Relaxed structures from a DFT study of Se on Te's site at the intrinsic stacking fault on (111) in ZnTe (F-43m)

They can include metastable forms and reference structures, such as a clean host or a free molecule. Learned potentials proposed many of the starting structures, and made any amorphous part.

A guest at one site (SeTe95Zn96), relaxed in r2SCAN:
192
Lattice="12.9704 -7.4884 0 0 14.9769 0 0 0 28.2747" pbc="T T T"
Te 6.48 -3.742 2.624
Te 10.809 -3.744 2.625
Te 0.021 0.013 2.592
Te 4.303 0.013 2.592
Te 8.643 0.004 2.624
Te 2.162 3.72 2.592
Te 6.485 3.745 2.626
Te 10.814 3.746 2.624
Te -0.001 7.483 2.624
Te 4.325 7.483 2.624
Te 8.651 7.493 2.624
Te 2.162 11.233 2.626
Zn 8.646 -4.987 3.507
Zn 2.162 -1.244 3.508
Zn 6.469 -1.238 3.485
Zn 10.804 -1.249 3.507
Zn 0.003 2.495 3.508
Zn 4.32 2.495 3.508
Zn 8.648 2.501 3.508
Zn 2.162 6.222 3.485
Zn 6.49 6.24 3.508
Zn 10.825 6.25 3.485
Zn 0.003 9.981 3.507
Zn 4.321 9.982 3.508
Te 6.478 -1.243 6.14
Te 2.162 6.232 6.139
Te 10.817 6.245 6.139
Te 8.645 -4.99 6.155
Te 2.162 -1.247 6.154
Te 10.807 -1.247 6.155
Te 0.001 2.496 6.154
Te 4.323 2.496 6.154
Te 8.649 2.498 6.156
Te 6.488 6.242 6.156
Te 0.001 9.983 6.155
Te 4.323 9.983 6.156
Zn 10.809 -6.24 7.036
Zn 4.324 -2.496 7.036
Zn 8.64 -2.491 7.032
Zn 2.162 1.249 7.039
Zn 6.486 1.249 7.036
Zn 10.809 1.249 7.04
Zn 0 4.993 7.036
Zn 4.324 4.993 7.036
Zn 8.655 4.997 7.032
Zn 2.162 8.728 7.032
Zn 6.485 8.737 7.041
Zn 0 12.481 7.036
Te 10.809 -6.24 9.685
Te 4.324 -2.496 9.685
Te 8.644 -2.494 9.682
Te 2.162 1.249 9.687
Te 6.486 1.248 9.685
Te 10.809 1.249 9.689
Te 0 4.993 9.685
Te 4.323 4.993 9.685
Te 8.65 4.994 9.682
Te 2.162 8.734 9.682
Te 6.485 8.737 9.689
Te 0 12.481 9.685
Zn 6.485 -3.743 10.577
Zn 10.807 -3.743 10.572
Zn 0 0 10.576
Zn 4.324 0 10.576
Zn 8.647 0 10.577
Zn 2.162 3.745 10.576
Zn 6.487 3.746 10.572
Zn 10.809 3.745 10.577
Zn 0.001 7.489 10.577
Zn 4.323 7.489 10.577
Zn 8.648 7.489 10.577
Zn 2.162 11.231 10.572
Te 6.486 -3.743 13.234
Te 10.809 -3.744 13.231
Te 0 0 13.234
Te 4.324 0 13.234
Te 8.646 0 13.234
Te 2.162 3.745 13.233
Te 6.485 3.745 13.231
Te 10.808 3.746 13.234
Te 0.001 7.489 13.234
Te 4.323 7.489 13.234
Te 8.648 7.488 13.234
Te 2.162 11.233 13.231
Zn 10.809 -6.239 14.128
Zn 4.323 -2.496 14.128
Zn 8.649 -2.497 14.13
Zn 2.162 1.248 14.127
Zn 6.485 1.249 14.128
Zn 10.809 1.248 14.126
Zn 0 4.992 14.128
Zn 4.324 4.992 14.128
Zn 8.645 4.992 14.13
Zn 2.162 8.739 14.13
Zn 6.485 8.737 14.126
Zn 0.001 12.481 14.128
Te 10.81 -6.241 16.785
Te 4.324 -2.495 16.785
Te 8.652 -2.498 16.786
Te 2.162 1.249 16.784
Te 6.485 1.248 16.785
Te 10.809 1.248 16.782
Te 0.001 4.992 16.785
Te 4.323 4.993 16.785
Te 8.642 4.99 16.787
Te 2.162 8.742 16.787
Te 6.486 8.737 16.782
Te 0 12.482 16.785
Zn 6.487 -3.744 17.67
Zn 10.814 -3.747 17.681
Zn 0.001 0.001 17.674
Zn 4.323 0.001 17.674
Zn 8.648 -0.001 17.67
Zn 2.162 3.744 17.674
Zn 6.481 3.742 17.681
Zn 10.808 3.745 17.67
Zn 0.001 7.49 17.67
Zn 4.323 7.49 17.67
Zn 8.647 7.488 17.67
Zn 2.162 11.239 17.681
Te 10.82 -3.75 20.33
Te 6.488 -3.744 20.317
Te 0.001 0 20.322
Te 4.323 0.001 20.323
Te 8.649 -0.001 20.317
Te 2.162 3.744 20.322
Te 6.475 3.738 20.331
Te 10.806 3.744 20.317
Te 0.001 7.491 20.317
Te 4.323 7.491 20.317
Te 8.645 7.487 20.317
Te 2.162 11.245 20.331
Zn 8.649 -4.994 21.2
Zn 2.162 -1.233 21.225
Zn 6.487 -1.249 21.201
Zn 10.811 -1.249 21.2
Zn 0.013 2.489 21.225
Zn 4.311 2.489 21.225
Zn 8.645 2.495 21.201
Zn 2.162 6.242 21.201
Zn 6.483 6.24 21.2
Zn 10.807 6.24 21.201
Zn 0 9.988 21.2
Zn 4.324 9.988 21.201
Te 8.648 -4.993 23.848
Te 6.484 -1.247 23.847
Te 10.81 -1.248 23.848
Te 8.646 2.495 23.848
Te 2.162 6.239 23.847
Te 6.484 6.24 23.848
Te 10.81 6.241 23.847
Te 0 9.986 23.848
Te 4.324 9.986 23.848
Te 2.162 -1.223 23.88
Te 0.022 2.484 23.88
Te 4.302 2.484 23.88
Zn 10.811 -6.237 24.73
Zn 8.646 -2.495 24.726
Zn 12.969 -2.499 24.73
Zn 10.809 1.248 24.732
Zn 6.483 1.252 24.73
Zn 4.325 4.989 24.73
Zn 8.648 4.993 24.726
Zn 2.162 8.735 24.726
Zn 6.485 8.737 24.732
Zn 0.004 12.481 24.73
Zn 4.32 12.481 24.73
Zn 2.162 1.248 24.87
Te 10.848 -6.24 27.374
Te 4.304 -2.463 27.375
Te 8.643 -2.493 27.373
Se 2.162 1.248 27.374
Te 6.447 1.249 27.375
Te 10.809 1.248 27.379
Te 0.019 4.959 27.374
Te 4.304 4.959 27.374
Te 8.651 4.995 27.374
Te 2.162 8.732 27.374
Te 6.485 8.737 27.379
Te 0.02 12.514 27.375
Zn 0.114 0.066 28.208
Zn 4.21 0.066 28.207
Zn 2.162 3.613 28.207
Zn 6.469 -3.729 28.252
Zn 10.807 -3.743 28.251
Zn 8.626 0.007 28.252
Zn 6.487 3.746 28.251
Zn 10.825 3.759 28.252
Zn 0.005 7.467 28.252
Zn 4.319 7.467 28.252
Zn 8.668 7.496 28.252
Zn 2.162 11.231 28.251
